Relaxed structures: Im-3m Fe(110) on P63/mmc Mg(10-10)

17 cells of Fe(110) on 6 of Mg(10-10), with [3-3-5] along [1-210]; the film is strained by +1.1% and −0.4% in the plane and −0.4% along its normal. The learned potential PET-MAD placed the film on the substrate, for up to three pairs of terminations. DFT then relaxed up to 6 Å on each side of the interface, with the rest of the substrate held and the rest of the film rigid, and the same atoms of each slab alone.

The interface (Fe102Mg60), relaxed in r2SCAN+rVV10:
162
Lattice="-9.4253 0 0 -3.1418 -10.473 0 0 0 38.4" pbc="T T F"
Mg -9.429 -6.548 7.324
Mg -6.287 -6.548 7.324
Mg -3.146 -6.548 7.324
Mg -9.429 -1.312 7.324
Mg -6.287 -1.312 7.324
Mg -3.146 -1.312 7.324
Mg -11 -9.166 8.088
Mg -7.858 -9.166 8.088
Mg -4.717 -9.166 8.088
Mg -7.858 -3.93 8.088
Mg -4.717 -3.93 8.088
Mg -1.575 -3.93 8.088
Mg -10.999 -6.546 10.015
Mg -7.857 -6.546 10.015
Mg -4.716 -6.546 10.015
Mg -7.857 -1.31 10.015
Mg -4.716 -1.31 10.015
Mg -1.574 -1.31 10.015
Mg -9.427 -9.163 10.867
Mg -6.285 -9.163 10.867
Mg -3.144 -9.163 10.867
Mg -9.427 -3.927 10.867
Mg -6.285 -3.927 10.867
Mg -3.144 -3.927 10.867
Mg -9.425 -6.546 12.721
Mg -6.284 -6.546 12.721
Mg -3.142 -6.546 12.721
Mg -9.425 -1.309 12.721
Mg -6.284 -1.309 12.721
Mg -3.142 -1.309 12.721
Mg -10.996 -9.164 13.628
Mg -7.854 -9.164 13.628
Mg -4.713 -9.164 13.628
Mg -7.854 -3.927 13.628
Mg -4.713 -3.927 13.628
Mg -1.571 -3.927 13.628
Mg -11.001 -6.601 15.601
Mg -7.854 -6.595 15.612
Mg -4.717 -6.594 15.62
Mg -7.854 -1.363 15.604
Mg -4.71 -1.359 15.621
Mg -1.579 -1.357 15.612
Mg -9.431 -9.216 16.18
Mg -6.284 -9.199 16.19
Mg -3.142 -9.208 16.166
Mg -9.431 -3.973 16.173
Mg -6.287 -3.973 16.195
Mg -3.135 -3.971 16.166
Mg -9.419 -6.122 18.413
Mg -3.196 -5.993 18.45
Mg -9.448 -0.83 18.41
Mg -6.281 -6.052 18.524
Mg -6.247 -0.888 18.474
Mg -3.187 -0.739 18.511
Mg -4.683 -3.376 18.642
Mg -11.009 -8.705 18.671
Mg -7.907 -8.657 18.66
Mg -4.663 -8.589 18.657
Mg -7.906 -3.477 18.675
Mg -1.556 -3.377 18.664
Fe -10.119 -10.448 20.939
Fe -4.97 -6.992 20.905
Fe -7.35 -4.957 20.941
Fe -4.617 -1.973 20.928
Fe -2.193 -1.5 20.92
Fe -7.72 -9.976 20.968
Fe -5.331 -9.495 21.033
Fe -2.9 -8.785 20.975
Fe -9.806 -8.012 20.963
Fe -7.39 -7.441 20.977
Fe -2.592 -6.38 20.996
Fe -9.714 -5.556 21
Fe -4.952 -4.519 21.006
Fe -2.561 -3.934 21.015
Fe -9.486 -3.147 20.952
Fe -7.021 -2.466 20.985
Fe -9.298 -0.727 21.043
Fe -4.143 -10.299 23.02
Fe -11.16 -9.654 23
Fe -8.758 -9.029 22.984
Fe -6.36 -8.441 22.992
Fe -3.956 -7.838 22.993
Fe -10.967 -7.204 23.011
Fe -8.565 -6.562 22.985
Fe -6.168 -5.972 22.95
Fe -3.77 -5.381 22.992
Fe -10.793 -4.741 23.018
Fe -8.387 -4.098 22.988
Fe -5.987 -3.496 22.988
Fe -3.589 -2.906 22.989
Fe -1.181 -2.288 22.999
Fe -8.192 -1.645 23.01
Fe -5.796 -1.022 22.956
Fe -3.399 -0.449 22.961
Fe -7.65 -9.974 24.989
Fe -5.252 -9.363 25.003
Fe -2.844 -8.744 25.007
Fe -9.862 -8.124 25.003
Fe -7.461 -7.503 24.992
Fe -5.064 -6.896 24.989
Fe -2.66 -6.282 25.007
Fe -9.677 -5.66 25.007
Fe -7.277 -5.042 24.99
Fe -4.881 -4.434 24.995
Fe -2.479 -3.817 25.006
Fe -9.496 -3.198 25.005
Fe -7.089 -2.576 24.999
Fe -4.692 -1.962 24.987
Fe -2.293 -1.354 24.997
Fe -9.31 -0.735 25.012
Fe -6.904 -0.113 24.996
Fe -4.138 -10.283 27.005
Fe -11.161 -9.667 27.005
Fe -8.758 -9.05 27.005
Fe -6.356 -8.434 27.005
Fe -3.953 -7.818 27.005
Fe -10.976 -7.202 27.005
Fe -8.573 -6.586 27.005
Fe -6.171 -5.97 27.005
Fe -3.768 -5.354 27.005
Fe -10.791 -4.738 27.005
Fe -8.389 -4.122 27.005
Fe -5.986 -3.506 27.005
Fe -3.583 -2.89 27.005
Fe -1.181 -2.274 27.005
Fe -8.204 -1.658 27.005
Fe -5.801 -1.042 27.005
Fe -3.399 -0.426 27.005
Fe -7.649 -9.975 29.015
Fe -5.247 -9.359 29.015
Fe -2.844 -8.742 29.015
Fe -9.867 -8.127 29.015
Fe -7.464 -7.51 29.015
Fe -5.062 -6.894 29.015
Fe -2.659 -6.278 29.015
Fe -9.682 -5.662 29.015
Fe -7.28 -5.046 29.015
Fe -4.877 -4.43 29.015
Fe -2.475 -3.814 29.015
Fe -9.497 -3.198 29.015
Fe -7.095 -2.582 29.015
Fe -4.692 -1.966 29.015
Fe -2.29 -1.35 29.015
Fe -9.312 -0.734 29.015
Fe -6.91 -0.118 29.015
Fe -4.138 -10.283 31.026
Fe -11.161 -9.667 31.026
Fe -8.758 -9.05 31.026
Fe -6.356 -8.434 31.026
Fe -3.953 -7.818 31.026
Fe -10.976 -7.202 31.026
Fe -8.573 -6.586 31.026
Fe -6.171 -5.97 31.026
Fe -3.768 -5.354 31.026
Fe -10.791 -4.738 31.026
Fe -8.389 -4.122 31.026
Fe -5.986 -3.506 31.026
Fe -3.583 -2.89 31.026
Fe -1.181 -2.274 31.026
Fe -8.204 -1.658 31.026
Fe -5.801 -1.042 31.026
Fe -3.399 -0.426 31.026

The strained slab of Im-3m Fe(110) alone (Fe102), relaxed in r2SCAN+rVV10:
102
Lattice="-9.4253 0 0 -3.1418 -10.473 0 0 0 24" pbc="T T F"
Fe -7.666 -9.958 6.989
Fe -5.264 -9.342 6.989
Fe -2.861 -8.726 6.989
Fe -9.884 -8.11 6.989
Fe -7.481 -7.494 6.989
Fe -5.079 -6.878 6.989
Fe -2.676 -6.262 6.989
Fe -9.699 -5.646 6.989
Fe -7.297 -5.03 6.989
Fe -4.894 -4.414 6.989
Fe -2.491 -3.798 6.989
Fe -9.514 -3.182 6.989
Fe -7.112 -2.566 6.989
Fe -4.709 -1.95 6.989
Fe -2.307 -1.333 6.989
Fe -9.329 -0.717 6.989
Fe -6.927 -0.101 6.989
Fe -4.155 -10.266 8.981
Fe -11.177 -9.65 8.981
Fe -8.775 -9.034 8.981
Fe -6.372 -8.418 8.981
Fe -3.97 -7.802 8.981
Fe -10.993 -7.186 8.981
Fe -8.59 -6.57 8.981
Fe -6.188 -5.954 8.981
Fe -3.785 -5.338 8.981
Fe -10.808 -4.722 8.981
Fe -8.405 -4.106 8.981
Fe -6.003 -3.49 8.981
Fe -3.6 -2.873 8.981
Fe -1.198 -2.257 8.981
Fe -8.221 -1.641 8.981
Fe -5.818 -1.025 8.981
Fe -3.416 -0.409 8.981
Fe -7.666 -9.958 10.994
Fe -5.264 -9.342 10.994
Fe -2.861 -8.726 10.994
Fe -9.884 -8.11 10.994
Fe -7.481 -7.494 10.994
Fe -5.079 -6.878 10.994
Fe -2.676 -6.262 10.994
Fe -9.699 -5.646 10.994
Fe -7.296 -5.03 10.994
Fe -4.894 -4.414 10.994
Fe -2.491 -3.798 10.994
Fe -9.514 -3.182 10.994
Fe -7.112 -2.565 10.994
Fe -4.709 -1.949 10.994
Fe -2.307 -1.333 10.994
Fe -9.329 -0.717 10.994
Fe -6.927 -0.101 10.994
Fe -4.155 -10.266 13.005
Fe -11.177 -9.65 13.005
Fe -8.775 -9.034 13.005
Fe -6.372 -8.418 13.005
Fe -3.97 -7.802 13.005
Fe -10.993 -7.186 13.005
Fe -8.59 -6.57 13.005
Fe -6.188 -5.954 13.005
Fe -3.785 -5.338 13.005
Fe -10.808 -4.722 13.005
Fe -8.405 -4.106 13.005
Fe -6.003 -3.49 13.005
Fe -3.6 -2.873 13.005
Fe -1.198 -2.257 13.005
Fe -8.221 -1.641 13.005
Fe -5.818 -1.025 13.005
Fe -3.416 -0.409 13.005
Fe -7.666 -9.958 15.016
Fe -5.264 -9.342 15.016
Fe -2.861 -8.726 15.016
Fe -9.884 -8.11 15.016
Fe -7.481 -7.494 15.016
Fe -5.079 -6.878 15.016
Fe -2.676 -6.262 15.016
Fe -9.699 -5.646 15.016
Fe -7.296 -5.03 15.016
Fe -4.894 -4.414 15.016
Fe -2.491 -3.798 15.016
Fe -9.514 -3.182 15.016
Fe -7.112 -2.565 15.016
Fe -4.709 -1.949 15.016
Fe -2.307 -1.333 15.016
Fe -9.329 -0.717 15.016
Fe -6.927 -0.101 15.016
Fe -4.155 -10.266 17.026
Fe -11.177 -9.65 17.026
Fe -8.775 -9.034 17.026
Fe -6.372 -8.418 17.026
Fe -3.97 -7.802 17.026
Fe -10.993 -7.186 17.026
Fe -8.59 -6.57 17.026
Fe -6.188 -5.954 17.026
Fe -3.785 -5.338 17.026
Fe -10.808 -4.722 17.026
Fe -8.405 -4.106 17.026
Fe -6.003 -3.49 17.026
Fe -3.6 -2.873 17.026
Fe -1.198 -2.257 17.026
Fe -8.221 -1.641 17.026
Fe -5.818 -1.025 17.026
Fe -3.416 -0.409 17.026
